Relaxed structures: Zr3Ti3Sn2Si

In Zr3Ti3Sn2Si, every Sn atom was replaced by Al or Zn. Each began in the structure of Zr3Ti3Sn2Si, and the atoms and the lattice relaxed within its symmetry.

Zr3Ti3Sn2Si (P-62m), relaxed in LDA (GPAW):
{"group": "P-62m", "cell": {"a": 7.17, "c": 3.788}, "sites": [["Si", "1a", 0, 0, 0], ["Sn", "2d", "1/3", "2/3", 0.5], ["Ti", "3g", 0, 0.7683, 0.5], ["Zr", "3f", 0, 0.3893, 0]]}

Zr3Ti3Sn2Si (P-62m), relaxed in mBEEF (VASP):
{"group": "P-62m", "cell": {"a": 7.257, "c": 3.85}, "sites": [["Si", "1a", 0, 0, 0], ["Sn", "2d", "1/3", "2/3", 0.5], ["Ti", "3g", 0, 0.7698, 0.5], ["Zr", "3f", 0, 0.3893, 0]]}

Zr3Ti3Sn2Si (P-62m), relaxed in HISS (our DFT code):
{"group": "P-62m", "cell": {"a": 7.165, "c": 3.958}, "sites": [["Si", "1a", 0, 0, 0], ["Sn", "2d", "1/3", "2/3", 0.5], ["Ti", "3g", 0, 0.7787, 0.5], ["Zr", "3f", 0, 0.3892, 0]]}

Zr3Ti3Sn2Si (P-62m), relaxed in WC (SIESTA):
{"group": "P-62m", "cell": {"a": 7.259, "c": 3.836}, "sites": [["Si", "1a", 0, 0, 0], ["Sn", "2d", "1/3", "2/3", 0.5], ["Ti", "3g", 0, 0.7692, 0.5], ["Zr", "3f", 0, 0.3886, 0]]}

Zr3Ti3Al2Si (P-62m), relaxed in PBEsol (our DFT code):
{"group": "P-62m", "cell": {"a": 7.258, "c": 3.595}, "sites": [["Al", "2d", "1/3", "2/3", 0.5], ["Si", "1a", 0, 0, 0], ["Ti", "3g", 0, 0.7474, 0.5], ["Zr", "3f", 0, 0.3934, 0]]}

Zr3Ti3Al2Si (P-62m), relaxed in LDA (GPAW):
{"group": "P-62m", "cell": {"a": 7.186, "c": 3.568}, "sites": [["Al", "2d", "1/3", "2/3", 0.5], ["Si", "1a", 0, 0, 0], ["Ti", "3g", 0, 0.7475, 0.5], ["Zr", "3f", 0, 0.3937, 0]]}

Zr3Ti3Al2Si (P-62m), relaxed in r2SCAN+SOC (our DFT code):
{"group": "P-62m", "cell": {"a": 7.34, "c": 3.6}, "sites": [["Al", "2d", "1/3", "2/3", 0.5], ["Si", "1a", 0, 0, 0], ["Ti", "3g", 0, 0.7481, 0.5], ["Zr", "3f", 0, 0.3943, 0]]}

Zr3Ti3Al2Si (P-62m), relaxed in HSE06 (our DFT code):
{"group": "P-62m", "cell": {"a": 7.359, "c": 3.546}, "sites": [["Al", "2d", "1/3", "2/3", 0.5], ["Si", "1a", 0, 0, 0], ["Ti", "3g", 0, 0.7489, 0.5], ["Zr", "3f", 0, 0.3944, 0]]}

Zr3Ti3Al2Si (P-62m), relaxed in HISS (our DFT code):
{"group": "P-62m", "cell": {"a": 7.399, "c": 3.484}, "sites": [["Al", "2d", "1/3", "2/3", 0.5], ["Si", "1a", 0, 0, 0], ["Ti", "3g", 0, 0.7512, 0.5], ["Zr", "3f", 0, 0.3948, 0]]}

Zr3Ti3Zn2Si (P-62m), relaxed in PBEsol (our DFT code):
{"group": "P-62m", "cell": {"a": 7.096, "c": 3.634}, "sites": [["Si", "1a", 0, 0, 0], ["Ti", "3g", 0, 0.7456, 0.5], ["Zn", "2d", "1/3", "2/3", 0.5], ["Zr", "3f", 0, 0.3979, 0]]}

Zr3Ti3Zn2Si (P-62m), relaxed in LDA (GPAW):
{"group": "P-62m", "cell": {"a": 7.037, "c": 3.581}, "sites": [["Si", "1a", 0, 0, 0], ["Ti", "3g", 0, 0.7437, 0.5], ["Zn", "2d", "1/3", "2/3", 0.5], ["Zr", "3f", 0, 0.3975, 0]]}

Zr3Ti3Zn2Si (P-62m), relaxed in r2SCAN+SOC (our DFT code):
{"group": "P-62m", "cell": {"a": 7.333, "c": 3.505}, "sites": [["Si", "1a", 0, 0, 0], ["Ti", "3g", 0, 0.7422, 0.5], ["Zn", "2d", "1/3", "2/3", 0.5], ["Zr", "3f", 0, 0.3944, 0]]}

Zr3Ti3Zn2Si (P-62m), relaxed in mBEEF (VASP) (doubtful: it relaxed to a cell whose proportions differ from the given one's by over 8%):
{"group": "P-62m", "cell": {"a": 7.085, "c": 3.713}, "sites": [["Si", "1a", 0, 0, 0], ["Ti", "3g", 0, 0.7493, 0.5], ["Zn", "2d", "1/3", "2/3", 0.5], ["Zr", "3f", 0, 0.3988, 0]]}

Zr3Ti3Zn2Si (P-62m), relaxed in HSE06 (our DFT code):
{"group": "P-62m", "cell": {"a": 7.367, "c": 3.479}, "sites": [["Si", "1a", 0, 0, 0], ["Ti", "3g", 0, 0.7432, 0.5], ["Zn", "2d", "1/3", "2/3", 0.5], ["Zr", "3f", 0, 0.3935, 0]]}

Zr3Ti3Zn2Si (P-62m), relaxed in HISS (our DFT code):
{"group": "P-62m", "cell": {"a": 7.343, "c": 3.482}, "sites": [["Si", "1a", 0, 0, 0], ["Ti", "3g", 0, 0.7455, 0.5], ["Zn", "2d", "1/3", "2/3", 0.5], ["Zr", "3f", 0, 0.3947, 0]]}

Zr3Ti3Zn2Si (P-62m), relaxed in WC (SIESTA):
{"group": "P-62m", "cell": {"a": 7.179, "c": 3.554}, "sites": [["Si", "1a", 0, 0, 0], ["Ti", "3g", 0, 0.7422, 0.5], ["Zn", "2d", "1/3", "2/3", 0.5], ["Zr", "3f", 0, 0.3963, 0]]}

Zr3Ti3Al2Si (P-62m), held on the lattice of Zr3Ti3Sn2Si, relaxed in r2SCAN (our DFT code):
{"group": "P-62m", "cell": {"a": 7.288, "c": 3.876}, "sites": [["Al", "2d", "1/3", "2/3", 0.5], ["Si", "1a", 0, 0, 0], ["Ti", "3g", 0, 0.7606, 0.5], ["Zr", "3f", 0, 0.3983, 0]]}

Zr3Ti3Al2Si (P-62m), held on the lattice of Zr3Ti3Sn2Si, relaxed in PBEsol (our DFT code):
{"group": "P-62m", "cell": {"a": 7.243, "c": 3.817}, "sites": [["Al", "2d", "1/3", "2/3", 0.5], ["Si", "1a", 0, 0, 0], ["Ti", "3g", 0, 0.7574, 0.5], ["Zr", "3f", 0, 0.3968, 0]]}

Zr3Ti3Al2Si (P-62m), held on the lattice of Zr3Ti3Sn2Si, relaxed in LDA (GPAW):
{"group": "P-62m", "cell": {"a": 7.169, "c": 3.789}, "sites": [["Al", "2d", "1/3", "2/3", 0.5], ["Si", "1a", 0, 0, 0], ["Ti", "3g", 0, 0.7569, 0.5], ["Zr", "3f", 0, 0.397, 0]]}

Zr3Ti3Al2Si (P-62m), held on the lattice of Zr3Ti3Sn2Si, relaxed in r2SCAN+SOC (our DFT code):
{"group": "P-62m", "cell": {"a": 7.286, "c": 3.877}, "sites": [["Al", "2d", "1/3", "2/3", 0.5], ["Si", "1a", 0, 0, 0], ["Ti", "3g", 0, 0.7606, 0.5], ["Zr", "3f", 0, 0.3984, 0]]}

Zr3Ti3Al2Si (P-62m), held on the lattice of Zr3Ti3Sn2Si, relaxed in HSE06 (our DFT code):
{"group": "P-62m", "cell": {"a": 7.204, "c": 3.941}, "sites": [["Al", "2d", "1/3", "2/3", 0.5], ["Si", "1a", 0, 0, 0], ["Ti", "3g", 0, 0.7686, 0.5], ["Zr", "3f", 0, 0.3984, 0]]}

Zr3Ti3Al2Si (P-62m), held on the lattice of Zr3Ti3Sn2Si, relaxed in HISS (our DFT code):
{"group": "P-62m", "cell": {"a": 7.165, "c": 3.958}, "sites": [["Al", "2d", "1/3", "2/3", 0.5], ["Si", "1a", 0, 0, 0], ["Ti", "3g", 0, 0.7704, 0.5], ["Zr", "3f", 0, 0.3995, 0]]}
